Relaxed structures from a DFT study of these cases:
- the Ta-Cl pair (Ta on Cu's site and Cl on Cu's site) in Cu (Fm-3m); 108-site supercell
- Ta on Cu's site in Cu (Fm-3m); 108-site supercell
- Cl on Cu's site in Cu (Fm-3m); 108-site supercell

They can include metastable forms, forms that only their symmetry keeps from distorting, and reference structures, such as a clean host or a free molecule. Many lattices were held, and may come from another functional. Learned potentials proposed many of the starting structures, and made any amorphous part.

A supercell with Ta in place of Cu and Cl in place of Cu (1 Cl, 106 Cu and 1 Ta atoms), relaxed in r2SCAN:
108
Lattice="0 0 10.7158 10.7158 0 0 0 10.7158 0" pbc="T T T"
Cu 3.572 0.004 0
Cu 0.033 0.053 0
Cu 1.803 1.803 0
Cu 5.334 1.811 0
Cu 8.972 1.826 0
Cu 0.022 3.589 0
Cu 3.566 3.578 0
Cu 7.143 3.571 0
Cu 1.815 5.329 0
Cu 5.341 5.34 0
Cu 8.93 5.344 0
Cu 0.089 7.062 0
Cu 3.555 7.122 0
Cu 7.081 7.102 0
Cu 1.797 8.932 0
Cu 5.311 8.892 0
Cl 8.896 8.883 0
Ta 7.183 10.68 0
Cu 1.787 0.009 1.789
Cu 5.321 0.006 1.824
Cu 0.022 1.813 1.808
Cu 3.563 1.796 1.794
Cu 7.139 1.826 1.825
Cu 1.797 3.573 1.792
Cu 5.347 3.581 1.794
Cu 8.938 3.585 1.8
Cu 0.017 5.343 1.795
Cu 3.568 5.347 1.792
Cu 7.135 5.356 1.791
Cu 1.8 7.129 1.796
Cu 5.329 7.122 1.81
Cu 3.558 8.923 1.8
Cu 8.977 0.097 1.943
Cu 8.941 7.073 1.862
Cu 0.068 8.923 1.856
Cu 7.046 8.886 1.948
Cu 0.035 0.007 3.611
Cu 3.551 0.012 3.585
Cu 7.131 0.016 3.6
Cu 1.797 1.798 3.579
Cu 5.34 1.804 3.586
Cu 8.938 1.844 3.628
Cu 0.021 3.58 3.581
Cu 3.567 3.575 3.576
Cu 7.132 3.593 3.586
Cu 1.794 5.349 3.576
Cu 5.344 5.347 3.58
Cu 8.939 5.334 3.595
Cu 0.017 7.129 3.583
Cu 3.562 7.124 3.581
Cu 7.136 7.108 3.613
Cu 1.809 8.922 3.595
Cu 5.3 8.923 3.628
Cu 8.943 8.919 3.611
Cu 1.8 0.009 5.358
Cu 5.336 0.018 5.358
Cu 8.933 0.014 5.358
Cu 0.022 1.803 5.358
Cu 3.564 1.803 5.358
Cu 7.127 1.808 5.358
Cu 1.798 3.577 5.358
Cu 5.34 3.579 5.358
Cu 8.938 3.598 5.358
Cu 0.02 5.35 5.358
Cu 3.565 5.346 5.358
Cu 7.134 5.343 5.358
Cu 1.793 7.124 5.358
Cu 5.34 7.122 5.358
Cu 8.945 7.121 5.358
Cu 0.024 8.916 5.358
Cu 3.546 8.923 5.358
Cu 7.131 8.928 5.358
Cu 0.035 0.007 7.104
Cu 3.551 0.012 7.131
Cu 7.131 0.016 7.116
Cu 1.797 1.798 7.137
Cu 5.34 1.804 7.13
Cu 8.938 1.844 7.088
Cu 0.021 3.58 7.135
Cu 3.567 3.575 7.14
Cu 7.132 3.593 7.13
Cu 1.794 5.349 7.14
Cu 5.344 5.347 7.136
Cu 8.939 5.334 7.121
Cu 0.017 7.129 7.133
Cu 3.562 7.124 7.134
Cu 7.136 7.108 7.103
Cu 1.809 8.922 7.121
Cu 5.3 8.923 7.087
Cu 8.943 8.919 7.104
Cu 8.977 0.097 8.773
Cu 7.046 8.886 8.767
Cu 1.787 0.009 8.927
Cu 5.321 0.006 8.892
Cu 0.022 1.813 8.908
Cu 3.563 1.796 8.922
Cu 7.139 1.826 8.891
Cu 1.797 3.573 8.924
Cu 5.347 3.581 8.921
Cu 8.938 3.585 8.916
Cu 0.017 5.343 8.921
Cu 3.568 5.347 8.923
Cu 7.135 5.356 8.925
Cu 1.8 7.129 8.92
Cu 5.329 7.122 8.906
Cu 8.941 7.073 8.853
Cu 0.068 8.923 8.86
Cu 3.558 8.923 8.916

A supercell with Ta in place of Cu and Cl in place of Cu (1 Cl, 106 Cu and 1 Ta atoms), relaxed in r2SCAN:
108
Lattice="0 0 10.7158 10.7158 0 0 0 10.7158 0" pbc="T T T"
Cl 3.168 0 0
Ta 7.182 0 0
Cu 10.657 0 0
Cu 1.708 1.889 0
Cu 5.376 1.864 0
Cu 8.975 1.852 0
Cu -0.001 3.622 0
Cu 3.566 3.605 0
Cu 7.169 3.6 0
Cu 1.787 5.358 0
Cu 5.369 5.358 0
Cu 8.937 5.358 0
Cu -0.001 7.094 0
Cu 3.566 7.11 0
Cu 7.169 7.115 0
Cu 1.708 8.827 0
Cu 5.376 8.852 0
Cu 8.975 8.864 0
Cu 7.153 1.836 1.836
Cu 10.71 1.812 1.812
Cu 1.781 3.595 1.807
Cu 5.357 3.596 1.802
Cu 8.934 3.596 1.809
Cu 3.57 5.358 1.799
Cu 7.145 5.358 1.796
Cu 10.714 5.358 1.804
Cu 1.781 7.121 1.807
Cu 5.357 7.12 1.802
Cu 8.934 7.12 1.809
Cu 7.153 8.88 1.836
Cu 10.71 8.904 1.812
Cu 1.708 0 1.889
Cu 5.376 0 1.864
Cu 8.975 0 1.852
Cu 3.578 1.854 1.854
Cu 3.578 8.862 1.854
Cu -0.001 0 3.622
Cu 3.566 0 3.605
Cu 7.169 0 3.6
Cu 1.781 1.807 3.595
Cu 5.357 1.802 3.596
Cu 8.934 1.809 3.596
Cu 3.57 3.598 3.598
Cu 7.145 3.597 3.597
Cu 10.713 3.586 3.586
Cu 1.782 5.358 3.584
Cu 5.36 5.358 3.584
Cu 8.932 5.358 3.587
Cu 3.57 7.118 3.598
Cu 7.145 7.119 3.597
Cu 10.713 7.129 3.586
Cu 1.781 8.908 3.595
Cu 5.357 8.914 3.596
Cu 8.934 8.907 3.596
Cu 1.787 0 5.358
Cu 5.369 0 5.358
Cu 8.937 0 5.358
Cu 3.57 1.799 5.358
Cu 7.145 1.796 5.358
Cu 10.714 1.804 5.358
Cu 1.782 3.584 5.358
Cu 5.36 3.584 5.358
Cu 8.932 3.587 5.358
Cu 0 5.358 5.358
Cu 3.569 5.358 5.358
Cu 7.146 5.358 5.358
Cu 1.782 7.131 5.358
Cu 5.36 7.132 5.358
Cu 8.932 7.128 5.358
Cu 3.57 8.917 5.358
Cu 7.145 8.92 5.358
Cu 10.714 8.912 5.358
Cu -0.001 0 7.094
Cu 3.566 0 7.11
Cu 7.169 0 7.115
Cu 1.781 1.807 7.121
Cu 5.357 1.802 7.12
Cu 8.934 1.809 7.12
Cu 3.57 3.598 7.118
Cu 7.145 3.597 7.119
Cu 10.713 3.586 7.129
Cu 1.782 5.358 7.131
Cu 5.36 5.358 7.132
Cu 8.932 5.358 7.128
Cu 3.57 7.118 7.118
Cu 7.145 7.119 7.119
Cu 10.713 7.129 7.129
Cu 1.781 8.908 7.121
Cu 5.357 8.914 7.12
Cu 8.934 8.907 7.12
Cu 1.708 0 8.827
Cu 5.376 0 8.852
Cu 8.975 0 8.864
Cu 7.153 1.836 8.88
Cu 10.71 1.812 8.904
Cu 3.578 1.854 8.862
Cu 1.781 3.595 8.908
Cu 5.357 3.596 8.914
Cu 8.934 3.596 8.907
Cu 3.57 5.358 8.917
Cu 7.145 5.358 8.92
Cu 10.714 5.358 8.912
Cu 1.781 7.121 8.908
Cu 5.357 7.12 8.914
Cu 8.934 7.12 8.907
Cu 3.578 8.862 8.862
Cu 7.153 8.88 8.88
Cu 10.71 8.904 8.904

A supercell with Ta in place of Cu and Cl in place of Cu (1 Cl, 106 Cu and 1 Ta atoms), relaxed in r2SCAN:
108
Lattice="0 0 10.7158 10.7158 0 0 0 10.7158 0" pbc="T T T"
Cu 1.807 1.786 0.023
Cu 5.29 1.828 0.027
Cu 8.965 1.821 0.002
Cu 0.021 3.593 0.011
Cu 3.553 3.601 0.004
Cu 7.134 3.585 0.012
Cu 1.79 5.362 0.004
Cu 5.352 5.366 0.005
Cu 8.93 5.379 0.023
Cu 0.029 7.125 0.004
Cu 3.553 7.125 0.007
Cu 7.136 7.142 0.006
Cu 1.794 8.923 0.005
Cu 5.31 8.882 0.005
Cu 8.972 8.862 0.027
Cu 0.013 10.705 0.012
Cu 3.57 10.708 0.006
Ta 7.135 10.707 0.012
Cu 0.018 1.793 1.795
Cu 3.554 1.798 1.802
Cu 7.134 1.83 1.829
Cu 1.792 3.587 1.786
Cu 5.34 3.597 1.795
Cu 8.937 3.59 1.795
Cu 0.015 5.364 1.786
Cu 3.565 5.365 1.79
Cu 7.134 5.364 1.786
Cu 1.793 7.137 1.79
Cu 5.34 7.131 1.797
Cu 8.942 7.126 1.802
Cu 0.025 8.912 1.795
Cu 3.559 8.912 1.797
Cu 7.134 8.875 1.834
Cu 1.792 10.706 1.786
Cu 5.303 10.706 1.834
Cu 8.974 10.706 1.829
Cu 1.805 1.792 3.555
Cu 5.323 1.798 3.565
Cu 8.939 1.795 3.554
Cu 0.016 3.588 3.557
Cu 3.565 3.587 3.57
Cu 7.131 3.6 3.58
Cu 1.792 5.364 3.568
Cu 5.345 5.366 3.571
Cu 8.936 5.377 3.555
Cu 0.015 7.137 3.57
Cu 3.567 7.139 3.57
Cu 7.136 7.123 3.589
Cu 1.794 8.917 3.571
Cu 5.34 8.912 3.583
Cu 8.942 8.895 3.565
Cu 0.028 10.703 3.58
Cu 3.551 10.708 3.589
Cu 7.134 10.705 3.561
Cu 0.082 1.792 5.282
Cu 3.564 1.792 5.349
Cu 7.071 1.782 5.293
Cu 1.799 3.589 5.349
Cu 8.936 3.654 5.282
Cu 0.017 5.371 5.349
Cu 3.569 5.366 5.349
Cu 1.794 7.141 5.349
Cu 5.347 7.138 5.35
Cu 8.936 7.136 5.349
Cu 3.566 8.919 5.35
Cu 8.926 10.643 5.293
Cu 5.338 3.589 5.351
Cu 7.132 5.369 5.353
Cu 0.017 8.91 5.351
Cu 7.134 8.918 5.355
Cu 1.797 10.704 5.353
Cu 5.346 10.706 5.355
Cl 8.98 1.836 6.969
Cu 1.807 1.792 7.139
Cu 5.327 1.799 7.132
Cu 0.069 3.641 7.147
Cu 3.564 3.589 7.139
Cu 7.081 3.65 7.133
Cu 1.808 5.38 7.137
Cu 5.329 5.381 7.14
Cu 8.936 5.379 7.139
Cu 0.017 7.136 7.139
Cu 3.566 7.138 7.139
Cu 7.136 7.123 7.126
Cu 1.809 8.901 7.14
Cu 5.326 8.898 7.129
Cu 8.943 8.899 7.132
Cu 0.078 10.652 7.133
Cu 3.551 10.707 7.126
Cu 7.087 10.659 7.158
Cu 5.303 0 8.893
Cu 3.556 1.799 8.927
Cu 7.088 1.843 8.939
Cu 1.797 3.586 8.934
Cu 5.333 3.595 8.93
Cu 0.014 5.369 8.934
Cu 3.566 5.367 8.933
Cu 7.137 5.368 8.937
Cu 1.795 7.138 8.933
Cu 5.343 7.133 8.929
Cu 8.943 7.128 8.927
Cu 0.023 8.905 8.93
Cu 3.561 8.915 8.929
Cu 7.144 8.875 8.893
Cu 1.796 10.709 8.937
Cu 8.987 10.66 8.939
Cu 0.072 1.795 8.982
Cu 8.939 3.644 8.982

A supercell with Ta in place of Cu and Cl in place of Cu (1 Cl, 106 Cu and 1 Ta atoms), relaxed in r2SCAN:
108
Lattice="0 0 10.7158 10.7158 0 0 0 10.7158 0" pbc="T T T"
Cu 0.003 0.026 0
Cu 3.589 0.022 0
Ta 7.138 0.005 0
Cu 1.793 1.791 0
Cu 5.316 1.828 0
Cu 8.966 1.836 0
Cu 0.021 3.584 0
Cu 3.572 3.571 0
Cu 7.122 3.555 0
Cu 1.833 5.31 0
Cu 8.871 5.295 0
Cu 5.353 5.35 0
Cu 3.56 7.122 0
Cu 7.118 7.141 0
Cl 10.649 7.211 0
Cu 5.308 8.894 0
Cu 8.931 8.929 0
Cu 1.849 8.989 0
Cu 1.793 0.017 1.795
Cu 5.317 0.004 1.836
Cu 8.969 0.014 1.84
Cu 0.014 1.805 1.806
Cu 3.566 1.796 1.803
Cu 7.14 1.827 1.836
Cu 1.796 3.568 1.798
Cu 5.348 3.578 1.803
Cu 8.932 3.58 1.808
Cu 3.576 5.347 1.798
Cu 7.127 5.351 1.795
Cu 5.339 7.13 1.806
Cu 3.564 8.928 1.808
Cu 7.13 8.891 1.84
Cu 0.013 5.296 1.856
Cu 1.848 7.131 1.856
Cu 8.87 7.121 1.876
Cu 0.023 8.989 1.876
Cu 0.019 0.026 3.615
Cu 3.558 0.008 3.596
Cu 7.139 0.004 3.58
Cu 1.797 1.794 3.583
Cu 5.35 1.794 3.592
Cu 8.931 1.801 3.594
Cu 0.008 3.556 3.602
Cu 3.575 3.569 3.582
Cu 7.136 3.586 3.596
Cu 1.798 5.346 3.59
Cu 5.35 5.347 3.583
Cu 8.927 5.347 3.594
Cu 0.009 7.135 3.597
Cu 3.588 7.136 3.602
Cu 7.117 7.125 3.615
Cu 1.796 8.932 3.594
Cu 5.343 8.929 3.594
Cu 8.933 8.926 3.603
Cu 1.796 0.011 5.358
Cu 5.356 0.007 5.358
Cu 8.922 0.009 5.358
Cu 0.007 1.794 5.358
Cu 3.576 1.791 5.358
Cu 7.137 1.787 5.358
Cu 1.799 3.567 5.358
Cu 5.353 3.567 5.358
Cu 8.928 3.575 5.358
Cu 0.009 5.347 5.358
Cu 3.577 5.345 5.358
Cu 7.133 5.348 5.358
Cu 1.797 7.135 5.358
Cu 5.35 7.137 5.358
Cu 8.928 7.134 5.358
Cu 0.01 8.932 5.358
Cu 3.568 8.932 5.358
Cu 7.135 8.938 5.358
Cu 0.019 0.026 7.101
Cu 3.558 0.008 7.12
Cu 7.139 0.004 7.136
Cu 1.797 1.794 7.133
Cu 5.35 1.794 7.124
Cu 8.931 1.801 7.122
Cu 0.008 3.556 7.114
Cu 3.575 3.569 7.134
Cu 7.136 3.586 7.12
Cu 1.798 5.346 7.125
Cu 5.35 5.347 7.133
Cu 8.927 5.347 7.122
Cu 0.009 7.135 7.119
Cu 3.588 7.136 7.114
Cu 7.117 7.125 7.101
Cu 1.796 8.932 7.122
Cu 5.343 8.929 7.122
Cu 8.933 8.926 7.113
Cu 8.87 7.121 8.84
Cu 0.023 8.989 8.84
Cu 1.793 0.017 8.921
Cu 5.317 0.004 8.88
Cu 8.969 0.014 8.876
Cu 0.014 1.805 8.91
Cu 3.566 1.796 8.913
Cu 7.14 1.827 8.88
Cu 1.796 3.568 8.918
Cu 5.348 3.578 8.913
Cu 8.932 3.58 8.908
Cu 0.013 5.296 8.86
Cu 3.576 5.347 8.918
Cu 7.127 5.351 8.921
Cu 1.848 7.131 8.86
Cu 5.339 7.13 8.91
Cu 3.564 8.928 8.908
Cu 7.13 8.891 8.876
